Relaxed structures: AlAu on amorphous ZrO2

The learned potential PET-MAD made the oxide and the electrode by melting and quenching. DFT then relaxed the atoms toward forces of 0.1 eV/Å.

A periodic stack of oxide and electrode (Al36Au36O84Zr42), relaxed in r2SCAN:
198
Lattice="10.5 0 0 0 10.5 0 0 0 26.7166" pbc="T T T"
Zr 2.048 8.3 0.177
Zr 9.609 0.522 0.343
Zr 2.154 2.908 0.288
Zr 9.773 5.887 0.635
Zr 7.467 3.142 0.664
O 3.35 4.396 0.821
O 0.736 9.799 0.82
O 3.602 6.89 1.018
O 5.895 9.857 1.114
O 0.788 4.355 1.184
O 0.916 6.934 1.151
O 6.233 7.268 1.301
O 3.218 9.417 1.344
O 3.289 1.526 1.355
O 0.652 1.784 1.415
O 5.968 1.957 1.705
O 8.729 4.489 1.83
O 6.029 4.562 1.757
O 8.642 9.72 1.843
O 8.572 1.766 1.86
Zr 2.276 5.582 2.196
O 8.976 7.01 2.152
Zr 4.661 8.295 2.344
Zr 1.939 0.301 2.366
Zr 7.068 0.311 2.643
Zr 7.272 6.067 2.816
Zr 10.255 3.02 2.88
O 3.698 4.678 3.444
Zr 5.533 3.332 3.479
O 2.874 7.257 3.463
Zr 9.372 8.541 3.476
O 5.701 9.529 3.64
O 0.921 4.611 3.709
O 5.516 6.912 3.697
O 0.611 9.644 3.65
O 1.431 1.985 3.867
O 3.119 10.049 3.86
O 6.766 1.767 4.113
O 4.119 2.092 4.194
O 7.095 4.561 4.241
O 7.893 7.368 4.383
O 8.069 9.917 4.435
O 9.454 2.167 4.584
O 0.218 7.254 4.571
Zr 1.893 8.494 4.893
Zr 2.658 3.587 4.969
Zr 4.181 6.25 5.123
Zr 6.427 8.477 5.291
Zr 3.904 0.518 5.488
O 4.887 4.263 5.577
O 3.994 8.293 5.587
Zr 7.844 1.167 5.734
O 2.391 5.592 5.743
Zr 0.651 1.59 5.857
Zr 0.25 5.592 5.861
O 0.748 3.581 6.095
O 1.956 10.255 6.098
O 5.888 10.476 6.211
O 2.764 2.057 6.269
O 5.923 6.608 6.314
Zr 6.875 4.593 6.39
O 9.613 0.49 6.57
O 8.828 5.411 6.656
O 7.257 2.725 6.764
Au 0.74 7.646 7.783
Al 2.018 9.82 7.908
Al 5.721 9.851 7.979
Al 9.833 9.851 7.953
Al 5.784 7.039 8.128
Au 7.824 8.551 8.3
Al 8.931 6.155 8.38
Au 3.593 7.989 8.852
Au 3.875 0.508 9.024
Au 0.992 5.251 9.071
Au 2.829 3.151 9.172
Au 0.705 1.06 9.26
Au 6.455 4.99 9.268
Al 3.81 5.45 9.635
Au 6.696 0.456 10.028
Al 8.984 1.76 10.305
Au 9.12 4.439 10.384
Al 1.746 7.415 10.48
Al 0.891 3.204 10.742
Au 9.59 7.569 10.685
Al 7.103 8.458 10.714
Al 4.549 2.221 10.763
Al 3.993 9.456 11.124
Au 6.887 2.966 11.251
Au 5.082 7.088 11.264
Al 0.188 9.866 11.277
Au 2.289 0.909 11.723
Au 2.637 5.596 12.107
Al 5.229 4.75 12.194
Au 8.499 0.271 12.43
Al 8.079 4.525 12.835
Al 0.299 6.64 12.787
Au 2.118 8.66 12.895
Au 5.979 9.433 12.861
Al 0.133 1.565 13.048
Au 0.223 4.126 12.958
Al 8.54 8.215 13.017
Au 3.912 2.79 13.19
Al 6.251 1.533 13.314
Au 6.61 6.565 13.642
Al 3.886 0.102 13.717
Au 4.044 5.387 14.651
Au 7.84 2.748 14.849
Al 1.918 3.744 14.812
Au 9.209 5.416 14.927
Au 10.311 8.17 14.852
Al 8.294 0.129 15.01
Al 2.685 7.47 15.148
Al 1.468 10.075 15.108
Al 5.512 8.266 15.226
Au 10.458 1.542 15.55
Al 6.496 4.862 15.551
Au 3.154 1.574 15.687
Al 8.088 7.492 15.943
Al 5.592 0.973 16.324
Au 3.773 9.44 16.526
Au 1.512 5.644 16.57
Al 3.882 3.878 16.835
Al 9.913 3.949 16.914
Au 7.033 9.461 17.135
Al 9.644 9.762 17.252
Au 6.311 3.098 17.432
Au 1.244 8.403 17.367
Au 1.663 2.95 17.572
Au 8.065 5.536 17.694
Al 1.793 0.395 17.933
Au 5.235 5.751 17.854
Al 3.368 7.283 18.243
Au 9.732 1.605 18.317
Al 10.178 6.722 18.285
Al 7.345 1.004 18.532
Al 6.847 7.503 18.735
O 2.473 0.499 19.651
O 10.335 6.752 20.098
O 3.202 7.614 20.096
Zr 2.089 2.567 20.218
O 7.036 1.256 20.281
O 2.112 4.657 20.562
O 6.854 7.28 20.57
O 8.714 4.311 20.711
O 0.256 2.801 20.871
O 5.095 5.05 20.934
Zr 3.058 9.496 20.878
Zr 8.688 2.295 21.011
O 5.079 9.941 20.985
Zr 0.135 4.979 21.228
Zr 7.021 5.271 21.373
O 3.635 2.196 21.537
Zr 3.484 5.95 21.453
O 1.097 9.496 21.62
Zr 10.124 8.068 21.718
Zr 5.572 1.4 21.767
O 8.474 9.186 21.758
O 6.861 3.106 22.039
Zr 6.421 8.699 22.013
O 1.294 6.616 22.387
O 9.039 6.377 22.488
O 4.616 7.597 22.589
O 6.655 0.074 22.949
O 9.148 1.433 22.869
O 3.24 9.832 22.936
O 0.298 4.255 23.07
O 3.085 4.798 23.147
O 1.514 1.725 23.33
O 6.602 5.511 23.32
O 5.076 2.167 23.612
Zr 1.307 10.249 23.65
O 10.189 8.874 23.707
Zr 3.184 2.83 23.766
Zr 8.53 10.108 23.842
O 7.319 8.242 24.011
O 8.473 3.914 24.121
Zr 1.449 5.618 24.18
Zr 10.098 2.709 24.332
Zr 6.409 3.588 24.272
Zr 8.27 6.157 24.406
Zr 4.006 8.43 24.39
O 10.351 0.625 25.046
O 1.545 3.639 25.161
O 4.667 4.312 25.157
O 2.599 7.011 25.177
O 2.301 9.465 25.237
O 10.219 5.784 25.31
O 5.1 9.796 25.435
O 5.336 7.205 25.54
O 3.356 1.842 25.613
O 6.379 2.146 25.911
O 8.078 10.124 25.872
O 7.068 4.808 26.045
O 8.35 7.16 26.24
O 9.205 2.538 26.252
Zr 6.768 8.519 26.317
Zr 4.886 0.965 26.712
Zr 5.028 5.52 26.708

A periodic stack of oxide and electrode (Al36Au36O84Zr42), relaxed in r2SCAN:
198
Lattice="10.5 0 0 0 10.5 0 0 0 27.3399" pbc="T T T"
Zr 3.986 10.38 0.187
Zr 8.005 1.642 0.269
Zr 3.737 3.29 0.582
O 7.438 10.119 0.758
O 7.316 3.625 0.869
Zr 9.834 6.833 1.006
O 6.038 6.62 1.118
O 1.828 2.579 1.19
O 9.717 2.675 1.236
O 5.016 8.943 1.22
O 2.203 10.2 1.274
O 4.644 1.459 1.7
O 2.684 7.423 1.691
O 10.247 0.093 1.795
O 4.152 4.74 1.986
O 8.938 5.434 2.334
Zr 4.499 7.226 2.321
O 7.692 1.523 2.435
O 8.274 7.927 2.383
Zr 0.785 1.747 2.646
Zr 8.417 9.893 2.601
Zr 8.226 3.566 2.752
O 0.165 7.54 2.908
Zr 1.767 8.81 2.861
Zr 5.75 1.221 3.405
O 10.019 2.98 3.749
O 6.119 3.323 3.696
O 3.698 8.699 3.7
O 6.701 9.972 3.777
O 1.456 0.22 3.857
O 2.56 2.914 3.918
Zr 4.047 4.432 3.952
Zr 8.944 6.647 4.009
O 5.348 6.251 4.226
O 2.736 5.845 4.371
O 9.267 10.072 4.529
O 8.168 4.588 4.659
O 4.278 0.833 4.818
O 10.412 5.869 5.232
O 1.518 8.501 5.253
O 7.034 1.485 5.356
O 7.754 7.637 5.362
Zr 10.175 3.753 5.641
Zr 3.731 9.453 5.571
Zr 2.826 2.155 5.737
Zr 0.487 10.346 5.741
O 0.657 1.901 5.823
O 4.515 3.434 5.763
Zr 6.709 3.445 5.786
Zr 7.562 10.083 5.843
Zr 1.752 6.521 5.903
Zr 5.92 7.002 5.995
O 5.697 9.101 6.12
O 2.462 0.229 6.508
O 1.623 4.207 6.455
O 3.763 7.422 6.5
O 8.621 3.325 6.851
O 6.456 5.231 6.932
O 9.46 10.113 7.057
Al 1.663 4.416 8.273
Al 3.465 7.386 8.348
Al 8.54 2.704 8.545
Au 6.832 0.781 8.687
Au 0.988 6.789 8.714
Al 9.429 0.169 8.789
Al 6.385 5.172 8.762
Au 3.922 4.966 9.259
Au 0.389 2.418 9.443
Au 2.197 9.232 9.437
Au 5.614 7.414 9.57
Al 4.793 9.856 9.59
Al 5.226 2.654 9.698
Au 8.296 6.559 9.785
Al 7.506 9.02 9.838
Au 3.111 1.25 10.147
Al 10.179 4.84 10.108
Au 10.062 8.713 10.297
Au 7.615 3.863 10.565
Al 2.449 3.574 10.784
Al 0.822 0.34 11.022
Al 7.041 1.163 11.246
Al 1.841 6.327 11.468
Al 4.782 5.815 11.556
Au 3.566 8.122 11.829
Au 9.355 1.896 11.937
Au 9.898 6.464 12.135
Au 6.367 9.294 12.169
Al 4.356 0.56 12.322
Au 5.494 2.81 12.349
Al 8.987 9.757 12.328
Al 1.177 2.518 13.04
Al 8.737 4.355 12.952
Au 3.011 4.532 13.083
Au 2.082 0.108 13.301
Al 7.724 7.176 13.384
Au 6.282 5.171 13.541
Al 3.895 6.828 14.106
Al 8.633 1.257 14.393
Al 0.002 7.089 14.414
Au 4.49 9.346 14.419
Au 10.185 9.708 14.588
Al 7.061 9.482 14.769
Au 6.096 1.297 14.922
Au 9.937 3.321 14.981
Al 4.659 3.473 14.953
Au 2.169 3.101 15.287
Al 7.41 3.532 15.4
Al 2.082 8.824 15.375
Al 3.601 0.925 15.55
Au 5.938 7.236 15.621
Au 1.971 6.223 15.7
Al 0.793 1.075 15.921
Au 8.599 7.936 16.048
Au 5.8 4.708 17.003
Al 10.321 6.288 17.083
Al 4.076 6.702 17.241
Al 10.116 9.423 17.411
Au 8.94 4.228 17.612
Au 3.084 4.429 17.577
Al 7.555 6.385 17.712
Au 6.881 2.258 17.796
Au 2.599 1.657 17.859
Au 9.873 1.455 18.019
Au 1.674 8.123 17.972
Au 7.722 10.118 18.142
Al 0.802 3.567 18.252
Al 4.743 3.098 18.929
Au 4.996 0.544 19.071
Au 4.273 8.38 19.104
Al 2.406 10.167 19.295
Al 6.715 8.197 19.383
O 0.785 3.672 20.089
O 5.039 3.674 20.637
O 2.695 5.736 20.742
O 8.235 2.299 20.786
O 9.824 6.59 20.907
Zr 7.608 0.19 20.962
O 7.457 8.596 21.001
O 2.013 10.44 21.026
Zr 10.175 2.249 21.146
O 9.715 0.18 21.185
Zr 0.734 5.326 21.282
Zr 3.552 7.432 21.472
O 5.948 1.231 21.611
Zr 6.776 3.305 21.817
Zr 3.928 0.516 22.063
O 2.902 2.292 22.185
Zr 3.657 4.233 22.184
Zr 8.369 7.102 22.153
O 10.013 3.958 22.286
O 4.731 6.078 22.289
O 7.462 5.187 22.415
O 1.928 8.152 22.547
Zr 0.584 9.851 22.542
O 4.404 9.024 22.939
O 1.919 5.117 22.974
O 9.638 8.444 23.003
O 0.081 1.502 23.19
O 7.712 10.496 23.223
O 5.41 3.789 23.33
O 6.713 7.674 23.441
O 7.927 2.616 23.499
O 2.345 0.091 23.637
O 4.946 0.913 23.927
Zr 5.861 6 24.075
O 9.186 6.259 24.111
Zr 1.862 2.079 24.219
Zr 9.024 4.216 24.201
Zr 6.167 9.578 24.177
O 3.273 3.541 24.416
Zr 2.796 8.507 24.503
O 3.743 6.663 24.621
Zr 8.841 0.977 24.657
O 0.004 9.876 24.774
O 0.608 3.921 24.863
Zr 2.127 5.378 25.03
O 1.232 7.248 25.043
Zr 5.372 2.546 25.074
O 7.168 4.683 25.143
Zr 9.607 7.991 25.125
O 7.82 9.064 25.466
O 6.954 1.43 25.808
O 9.131 2.9 25.881
O 5.938 6.835 25.916
O 5.225 9.461 26.008
O 1.274 1.595 26.057
O 2.543 9.557 26.215
O 4.088 1.692 26.499
O 9.375 0.576 26.631
O 5.123 4.054 26.601
O 2.399 4.345 26.799
Zr 0.441 3.394 27.012
O 8.269 6.884 27.035
Zr 0.707 10.255 27.033
Zr 6.748 5.263 27.096
O 10.423 8.399 27.127
Zr 6.626 8.373 27.225
O 0.011 5.328 27.311

A periodic stack of oxide and electrode (Al36Au36O84Zr42), relaxed in r2SCAN:
198
Lattice="10.5 0 0 0 10.5 0 0 0 26.8616" pbc="T T T"
O 8.454 4.762 0.023
Zr 8.08 9.501 -0.002
Zr 3.533 8.501 0.085
Zr 1.516 5.668 0.217
O 0.513 0.654 0.372
Zr 7.615 2.768 0.374
Zr 1.813 2.22 0.678
O 5.783 1.748 0.765
O 4.741 6.851 0.757
O 8.351 0.855 0.935
O 6.133 4.356 0.96
O 2.225 7.315 1.284
O 6.54 9.268 1.305
O 7.778 6.797 1.465
O 2.17 4.138 1.628
Zr 4.519 3.478 1.738
O 0.096 6.034 1.749
O 3.283 1.372 1.919
O 9.268 9.065 1.868
Zr 5.185 0.223 2.148
Zr 9.86 0.583 2.245
O 8.547 3.168 2.259
Zr 8.817 5.252 2.331
O 3.937 9.041 2.263
O 0.85 1.991 2.611
Zr 3.984 7.011 2.857
Zr 7.481 8.333 2.923
O 4.081 4.968 3.04
Zr 0.518 7.79 2.966
O 0.983 9.812 3.035
O 5.37 2.312 3.156
O 5.985 7.017 3.307
O 6.634 10.22 3.564
Zr 2.228 0.853 3.743
Zr 1.75 4.4 3.745
O 2.04 6.556 3.723
O 9.22 7.117 3.734
O 10.255 4.302 3.898
O 9.079 0.998 4.094
O 7.583 4.843 4.11
O 2.827 2.79 4.341
O 4.067 0.347 4.513
Zr 8.602 2.999 4.454
O 7.475 8.363 5.031
Zr 4.909 2.704 5.092
Zr 6.205 6.108 5.145
O 4.175 7.161 5.084
O 0.657 7.962 5.196
O 6.913 2.048 5.35
Zr 7.304 10.473 5.456
O 1.687 0.492 5.732
O 5.21 4.518 5.665
O 2.081 4.965 5.761
Zr 2.35 7.023 5.942
Zr 9.239 7.708 5.919
O 9.685 2.626 6.215
O 9.161 9.77 6.323
Zr 3.846 10.408 6.495
O 7.6 6.4 6.595
O 5.749 10.013 6.565
Zr 10.488 0.803 6.756
O 4.253 1.882 6.91
O 2.857 8.723 7.207
Al 1.739 4.418 7.432
Al 9.682 3.449 7.932
Au 10.427 6.124 8.062
Al 7.819 5.724 8.261
Al 4.162 2.706 8.555
Au 1.576 2.303 8.689
Au 7.193 3.245 8.678
Au 5.234 4.987 8.68
Au 2.785 6.107 8.967
Al 2.459 8.609 9.009
Au 8.816 1.15 9.072
Au 0.587 10.162 9.509
Al 9.59 8.036 9.553
Al 7.123 10.048 10.046
Au 7.094 7.514 10.063
Au 5.527 1.501 10.32
Al 2.915 0.745 10.411
Au 9.373 4.614 10.355
Au 4.526 9.252 10.366
Al 4.745 6.675 10.494
Al 1.289 5.325 10.819
Al 10.446 2.299 10.903
Au 2.33 3.123 11.463
Au 5.134 3.983 11.666
Au 9.066 0.265 11.842
Al 7.174 5.535 11.775
Al 0.735 9.072 11.797
Au 2.8 7.415 11.934
Au 10.117 6.838 12.114
Au 8.128 3.085 12.318
Al 8.037 8.412 12.251
Au 4.236 0.787 12.816
Al 6.756 0.933 12.782
Au 1.337 0.8 12.864
Al 4.66 6.078 13.21
Al 1.577 6.06 13.731
Al 2.999 9.184 13.737
Al 9.097 4.955 13.862
Al 9.521 1.628 14.017
Al 4.937 2.966 14.035
Au 0.806 3.63 13.979
Au 7.083 6.734 14.059
Au 7.907 9.719 14.495
Al 9.578 7.755 14.619
Al 5.362 10.13 14.844
Au 3.445 4.773 15.009
Au 7.241 3.097 15.07
Au 2.834 1.807 15.172
Al 0.92 10.491 15.338
Au 4.465 7.809 15.474
Au 1.416 8.045 15.464
Al 5.768 5.32 15.895
Al 9.915 3.24 16.305
Al 0.227 5.86 16.433
Au 9.236 0.771 16.476
Au 8.28 5.386 16.498
Al 6.935 7.833 16.512
Au 6.341 1.093 16.769
Al 1.973 3.642 16.889
Al 3.943 1.654 17.437
Au 2.489 6.049 17.456
Au 1.24 1.327 17.68
Al 7.005 3.461 17.808
Au 9.185 7.859 17.774
Au 4.555 4.137 17.872
Au 5.26 9.283 17.973
Al 7.77 9.957 18.087
Al 4.754 6.787 18.241
Al 0.182 9.806 18.747
Au 2.712 8.556 18.786
Al 0.738 7.069 18.879
Al 2.823 0.397 19.449
O 7.302 2.954 19.58
Zr 5.822 1.333 19.67
O 7.58 0.086 19.767
O 5.002 6.537 20.046
O 0.712 6.848 20.634
O 10.47 9.991 20.643
Zr 4.333 4.668 20.728
O 2.41 4.689 20.883
O 7.263 8.1 20.883
Zr 5.18 8.403 20.926
O 4.616 2.645 20.978
O 5.114 10.485 21.146
O 2.404 0.405 21.224
O 10.447 3.119 21.258
O 9.093 5.267 21.271
Zr 8.255 3.309 21.395
Zr 8.475 9.727 21.394
Zr 1.458 8.546 21.6
Zr 0.656 5.034 21.733
O 6.626 4.83 21.845
O 8.872 1.286 21.888
Zr 0.522 1.294 22.06
O 3.435 8.129 22.052
Zr 7.832 6.58 22.205
Zr 4.005 1.315 22.432
O 9.44 8.061 22.377
O 6.621 2.185 22.612
O 4.22 5.112 22.838
O 2.148 2.22 22.923
O 5.855 7.622 22.889
O 1.455 6.902 23.138
O 7.525 9.963 23.155
O 0.99 9.578 23.287
O 8.384 3.614 23.536
Zr 5.975 3.96 23.671
O 0.699 4.341 23.687
Zr 3.541 6.77 23.736
O 4.69 0.181 24.025
O 10.237 1.194 23.966
Zr 8.058 1.469 24.029
O 4.271 2.785 24.046
O 8.839 6.221 23.99
Zr 10.319 7.651 24.284
Zr 6.05 9.093 24.37
Zr 2.341 3.479 24.629
O 6.185 5.42 24.973
Zr 9.544 4.416 25.108
O 4.385 7.981 25.1
O 6.498 2.638 25.277
O 2.796 5.511 25.301
Zr 0.877 10.479 25.29
O 7.023 0.155 25.509
O 2.311 1.464 25.507
O 9.661 9.198 25.483
O 8.97 2.497 25.744
Zr 4.803 1.487 25.763
O 0.114 6.25 25.778
O 7.069 8.006 25.793
O 1.877 8.783 25.766
O 0.918 3.718 26.233
O 3.672 3.062 26.671
Zr 6.488 6.171 26.806
O 4.38 10.288 26.837

A periodic stack of oxide and electrode (Al36Au36O84Zr42), relaxed in r2SCAN:
198
Lattice="10.5 0 0 0 10.5 0 0 0 27.0519" pbc="T T T"
O 4.343 2.139 0.051
Zr 8.693 8.687 0.249
Zr 6.908 5.328 0.259
Zr 3.39 7.05 0.389
O 2.412 0.084 0.524
Zr 9.719 3.559 0.65
O 4.659 8.69 0.551
O 8.335 1.933 0.788
O 0.988 2.304 0.885
O 4.979 5.903 0.932
Zr 6.268 1.955 1.042
O 1.651 7.911 1.02
O 7.197 7.353 1.054
O 10.279 10.151 1.127
O 0.645 4.737 1.362
O 9.662 7.503 1.609
O 5.148 0.446 1.704
O 6.139 3.888 1.677
O 7.744 9.762 1.845
O 8.296 4.983 1.879
O 3.091 3.635 1.989
Zr 5.818 9.097 2.245
Zr 1.659 9.612 2.152
Zr 0.806 6.404 2.359
Zr 9.123 0.8 2.575
O 3.022 6.515 2.559
Zr 4.438 4.893 2.708
O 9.653 2.843 2.787
Zr 8.112 6.879 2.989
O 7.212 1.669 3.117
Zr 1.394 2.857 3.102
O 3.495 9.377 3.144
O 0.748 0.662 3.345
Zr 7.591 3.703 3.417
O 6.05 7.529 3.522
O 9.909 6.228 3.779
O 1.148 8.172 3.789
O 5.466 3.628 3.97
O 1.401 4.644 3.967
O 3.066 2.075 4.208
O 5.995 10.107 4.229
O 7.47 5.446 4.403
O 9.018 0.475 4.64
Zr 3.069 7.325 4.612
O 8.386 8.159 4.621
Zr 3.914 0.231 4.718
O 3.953 5.484 4.703
Zr 7.106 1.11 5.309
O 0.543 2.615 5.28
O 7.803 3.069 5.373
Zr 10.232 7.537 5.366
Zr 0.437 0.64 5.536
Zr 6.428 8.325 5.546
Zr 4.25 3.472 5.576
O 4.353 8.492 5.607
O 2.224 10.322 5.615
O 5.113 1.556 5.816
O 1.589 6.607 5.839
Zr 0.827 4.574 5.961
O 9.605 5.772 6.298
Zr 7.63 4.992 6.511
O 10.355 9.236 6.547
O 6.84 6.799 6.672
O 7.032 10.009 6.719
O 2.565 3.901 6.819
O 5.614 4.194 6.845
Al 0.175 9.381 8.283
Al 7.301 0.038 8.431
Au 7.98 2.522 8.471
Al 5.686 3.629 8.54
Al 2.185 3.455 8.555
Au 1.616 0.866 8.734
Au 10.198 4.174 8.764
Au 4.064 1.917 9.342
Al 9.779 1.1 9.564
Au 7.342 5.276 9.567
Au 2.517 5.871 9.555
Au 8.78 9.156 9.909
Au 5.351 9.891 10.045
Al 9.47 6.538 10.223
Al 6.686 7.708 10.198
Au 0.994 8.054 10.182
Al 3.58 8.085 10.351
Al 6.361 1.786 10.588
Al 4.952 5.503 10.573
Al 3.038 0.21 11.09
Al 0.566 4.334 11.105
Au 8.903 2.824 11.254
Au 3.013 3.806 11.27
Au 0.565 0.219 11.736
Al 8.498 0.453 12.109
Au 6.272 3.9 12.092
Al 7.539 6.155 12.367
Au 5.021 7.369 12.38
Au 4.422 1.765 12.645
Au 2.241 8.589 12.643
Au 7.47 8.729 12.625
Al 2.886 5.968 12.743
Au 0.23 6.334 12.676
Al 1.598 2.264 12.794
Al 10.074 8.847 13.258
Al 9.534 4.097 13.426
Al 6.117 0.158 13.627
Au 7.733 2.175 13.952
Au 3.086 3.808 14.473
Al 3.309 0.867 14.739
Al 5.525 3.386 14.677
Au 7.427 5.154 14.726
Al 9.372 6.679 14.839
Al 3.467 8.32 14.82
Al 9.654 0.872 14.916
Au 4.765 6.048 14.908
Al 6.571 7.879 15.023
Au 1.277 9.959 14.98
Al 1.548 5.745 15.061
Au 0.558 3.06 15.174
Au 8.914 8.907 15.805
Au 5.132 9.947 15.861
Al 6.787 1.374 16.355
Al 8.88 3.306 16.458
Au 4.208 2.146 16.69
Al 0.731 8.03 16.738
Au 10.228 5.458 16.891
Au 3.009 6.967 17.03
Al 1.192 1.401 17.055
Al 3.933 4.589 17.112
Au 6.512 3.766 17.275
Au 9.038 0.839 17.461
Au 2.629 9.904 17.645
Au 5.782 6.36 17.797
Al 7.553 8.212 17.948
Au 1.659 3.708 18.156
Al 8.18 5.545 18.388
Al 4.537 8.454 18.518
Au 6.318 10.233 18.459
Al 0.262 9.962 18.756
Al 1.415 6.151 18.914
Au 9.803 7.611 18.98
O 8.04 4.841 20.022
O 4.015 8.489 20.262
O 0.565 0.133 20.384
Zr 5.976 4.758 20.5
O 5.772 2.781 20.639
O 1.886 6.477 20.627
Zr 2.901 10.407 20.629
O 3.933 4.857 20.889
O 2.797 1.833 20.996
Zr 2.248 3.668 21.039
O 5.74 6.804 21.01
Zr 6.03 8.897 21.31
O 7.546 10.313 21.259
O 4.917 0.133 21.527
O 8.441 2.262 21.498
Zr 3.741 6.802 21.615
Zr 9.58 0.543 21.732
O 0.3 3.626 21.691
Zr 0.382 7.573 21.725
Zr 8.882 4.274 21.785
Zr 6.493 1.528 21.929
O 2.062 9.265 22.051
O 6.849 4.598 22.39
O 9.689 6.218 22.602
O 9.792 9.079 22.558
O 4.496 8.337 22.855
O 2.341 3.96 23.116
O 7.021 8.273 23.134
O 0.2 1.258 23.193
O 2.033 7.014 23.196
O 4.579 5.831 23.446
O 8.09 0.568 23.651
O 6.301 2.336 23.832
O 9.066 3.898 23.849
Zr 0.584 3.037 23.907
Zr 2.696 8.915 23.991
Zr 8.535 9.17 24.216
Zr 5.837 4.283 24.287
Zr 2.808 5.457 24.545
Zr 5.634 7.816 24.581
Zr 9.494 5.773 24.75
O 0.757 5.012 24.91
O 4.363 9.73 24.948
O 1.393 9.822 25.142
O 4.085 3.989 25.227
Zr 7.817 1.723 25.339
O 6.552 6.013 25.305
O 1.846 2.208 25.447
O 3.538 7.362 25.36
O 9.484 7.707 25.433
O 7.078 8.7 25.692
O 9.835 2.408 25.8
O 9.124 10.36 25.921
O 6.813 3.495 26.141
Zr 0.59 0.694 26.379
O 6.384 0.761 26.389
O 8.903 5.079 26.527
O 2.593 5.341 26.678
Zr 4.328 0.089 26.755
Zr 2.769 3.291 26.94
